Relaxed structures: I41/amd Sn(101) on P21/m ZrTe3(001)

6 cells of Sn(101) on 5 of ZrTe3(001), with [010] along [100]; the film is strained by +1.4% and −0.4% in the plane and −0.1% along its normal. The learned potential PET-MAD placed the film on the substrate, for up to three pairs of terminations. DFT then relaxed up to 6 Å on each side of the interface, with the rest of the substrate held and the rest of the film rigid, and the same atoms of each slab alone.

The interface (Sn60Te60Zr20), relaxed in r2SCAN+rVV10:
140
Lattice="0 5.9159 0 -19.8583 0 0 0 0 44.8" pbc="T T F"
Te -18.862 0.997 6.841
Te -14.89 0.997 6.841
Te -10.919 0.997 6.841
Te -6.947 0.997 6.841
Te -2.975 0.997 6.841
Te -18.866 3.787 6.891
Te -14.895 3.787 6.891
Te -10.923 3.787 6.891
Te -6.951 3.787 6.891
Te -2.98 3.787 6.891
Zr -16.878 2.375 8.558
Zr -12.907 2.375 8.558
Zr -8.935 2.375 8.558
Zr -4.963 2.375 8.558
Zr -0.992 2.375 8.558
Te -16.879 5.337 9.703
Te -12.907 5.337 9.703
Te -8.936 5.337 9.703
Te -4.964 5.337 9.703
Te -0.993 5.337 9.703
Te -18.865 2.366 10.761
Te -14.894 2.366 10.761
Te -10.922 2.366 10.761
Te -6.95 2.366 10.761
Te -2.979 2.366 10.761
Zr -18.865 5.329 11.898
Zr -14.894 5.329 11.898
Zr -10.922 5.329 11.898
Zr -6.95 5.329 11.898
Zr -2.979 5.329 11.898
Te -16.88 0.789 13.637
Te -12.908 0.789 13.637
Te -8.936 0.789 13.637
Te -4.965 0.789 13.637
Te -0.993 0.789 13.637
Te -16.88 3.914 13.564
Te -12.908 3.914 13.564
Te -8.936 3.914 13.564
Te -4.965 3.914 13.564
Te -0.993 3.914 13.564
Te -18.865 2.373 16.939
Te -14.894 2.373 16.939
Te -10.922 2.373 16.939
Te -6.95 2.373 16.939
Te -2.979 2.373 16.939
Te -18.865 5.163 17.012
Te -14.894 5.163 17.012
Te -10.922 5.163 17.012
Te -6.95 5.163 17.012
Te -2.979 5.163 17.012
Zr -16.88 3.748 18.677
Zr -12.908 3.748 18.677
Zr -8.936 3.748 18.677
Zr -4.965 3.748 18.677
Zr -0.993 3.748 18.677
Te -16.872 0.792 19.819
Te -12.904 0.789 19.825
Te -8.94 0.799 19.827
Te -4.97 0.787 19.822
Te -0.989 0.795 19.815
Te -18.865 3.744 20.853
Te -14.895 3.746 20.862
Te -10.923 3.746 20.87
Te -6.95 3.747 20.865
Te -2.977 3.744 20.853
Zr -18.859 0.797 22.006
Zr -14.893 0.785 22.01
Zr -10.927 0.797 22.012
Zr -6.955 0.795 22.012
Zr -2.974 0.783 22.005
Te -12.931 2.281 23.635
Te -0.996 2.292 23.618
Te -16.895 5.196 23.611
Te -16.874 2.206 23.714
Te -8.927 2.238 23.733
Te -4.944 2.225 23.657
Te -4.957 5.221 23.662
Te -12.904 5.293 23.749
Te -8.941 5.255 23.656
Te -0.975 5.277 23.672
Sn -0.885 2.249 26.68
Sn -14.084 2.26 26.662
Sn -7.516 2.253 26.716
Sn -17.412 5.242 26.663
Sn -10.79 5.248 26.701
Sn -4.214 5.247 26.694
Sn -17.82 2.28 26.975
Sn -4.568 2.283 27.005
Sn -14.503 5.219 27.035
Sn -1.279 5.214 26.959
Sn -11.173 2.288 27.083
Sn -7.855 5.215 27.072
Sn -15.877 2.277 29.28
Sn -9.201 2.275 29.312
Sn -2.615 2.274 29.325
Sn -19.189 5.218 29.3
Sn -12.538 5.229 29.283
Sn -5.892 5.222 29.33
Sn -19.422 2.26 29.775
Sn -12.823 2.272 29.772
Sn -6.136 2.263 29.762
Sn -16.136 5.234 29.779
Sn -9.478 5.232 29.764
Sn -2.838 5.234 29.768
Sn -17.308 2.269 32.006
Sn -10.689 2.269 32.006
Sn -4.069 2.269 32.006
Sn -13.998 5.227 32.006
Sn -7.379 5.227 32.006
Sn -0.759 5.227 32.006
Sn -14.356 2.268 32.666
Sn -7.737 2.268 32.666
Sn -1.117 2.268 32.666
Sn -17.666 5.226 32.666
Sn -11.046 5.226 32.666
Sn -4.427 5.226 32.666
Sn -18.872 2.266 34.956
Sn -12.253 2.266 34.956
Sn -5.633 2.266 34.956
Sn -15.563 5.224 34.956
Sn -8.943 5.224 34.956
Sn -2.324 5.224 34.956
Sn -15.852 2.267 35.379
Sn -9.233 2.267 35.379
Sn -2.614 2.267 35.379
Sn -19.162 5.225 35.379
Sn -12.543 5.225 35.379
Sn -5.923 5.225 35.379
Sn -13.831 2.27 37.651
Sn -7.212 2.27 37.651
Sn -0.593 2.27 37.651
Sn -17.141 5.228 37.651
Sn -10.522 5.228 37.651
Sn -3.902 5.228 37.651
Sn -17.486 2.271 37.983
Sn -10.866 2.271 37.983
Sn -4.247 2.271 37.983
Sn -14.176 5.229 37.983
Sn -7.557 5.229 37.983
Sn -0.937 5.229 37.983

The strained slab of I41/amd Sn(101) alone (Sn60), relaxed in r2SCAN+rVV10:
60
Lattice="0 5.9159 0 -19.8583 0 0 0 0 25.6" pbc="T T F"
Sn -14.16 2.272 7.243
Sn -7.541 2.271 7.242
Sn -0.92 2.271 7.243
Sn -17.469 5.229 7.243
Sn -10.851 5.23 7.242
Sn -4.23 5.229 7.242
Sn -17.844 2.271 7.495
Sn -11.225 2.271 7.495
Sn -4.606 2.271 7.496
Sn -14.535 5.23 7.495
Sn -7.916 5.229 7.495
Sn -1.296 5.229 7.495
Sn -15.899 2.268 9.764
Sn -9.28 2.268 9.764
Sn -2.66 2.269 9.764
Sn -19.209 5.226 9.765
Sn -12.59 5.227 9.764
Sn -5.97 5.227 9.764
Sn -19.451 2.268 10.194
Sn -12.831 2.268 10.194
Sn -6.213 2.269 10.194
Sn -16.141 5.226 10.194
Sn -9.522 5.226 10.194
Sn -2.902 5.226 10.194
Sn -17.364 2.266 12.459
Sn -10.745 2.266 12.459
Sn -4.126 2.266 12.459
Sn -14.055 5.224 12.459
Sn -7.435 5.224 12.459
Sn -0.816 5.224 12.459
Sn -14.412 2.265 13.119
Sn -7.793 2.265 13.119
Sn -1.173 2.265 13.119
Sn -17.722 5.223 13.119
Sn -11.103 5.223 13.119
Sn -4.483 5.223 13.119
Sn -18.929 2.263 15.409
Sn -12.309 2.263 15.409
Sn -5.69 2.263 15.409
Sn -15.619 5.221 15.409
Sn -9 5.221 15.409
Sn -2.38 5.221 15.409
Sn -15.909 2.264 15.832
Sn -9.29 2.264 15.832
Sn -2.67 2.264 15.832
Sn -19.219 5.222 15.832
Sn -12.599 5.222 15.832
Sn -5.98 5.222 15.832
Sn -13.888 2.267 18.104
Sn -7.268 2.267 18.104
Sn -0.649 2.267 18.104
Sn -17.198 5.225 18.104
Sn -10.578 5.225 18.104
Sn -3.959 5.225 18.104
Sn -17.542 2.268 18.436
Sn -10.923 2.268 18.436
Sn -4.303 2.268 18.436
Sn -14.232 5.226 18.436
Sn -7.613 5.226 18.436
Sn -0.994 5.226 18.436
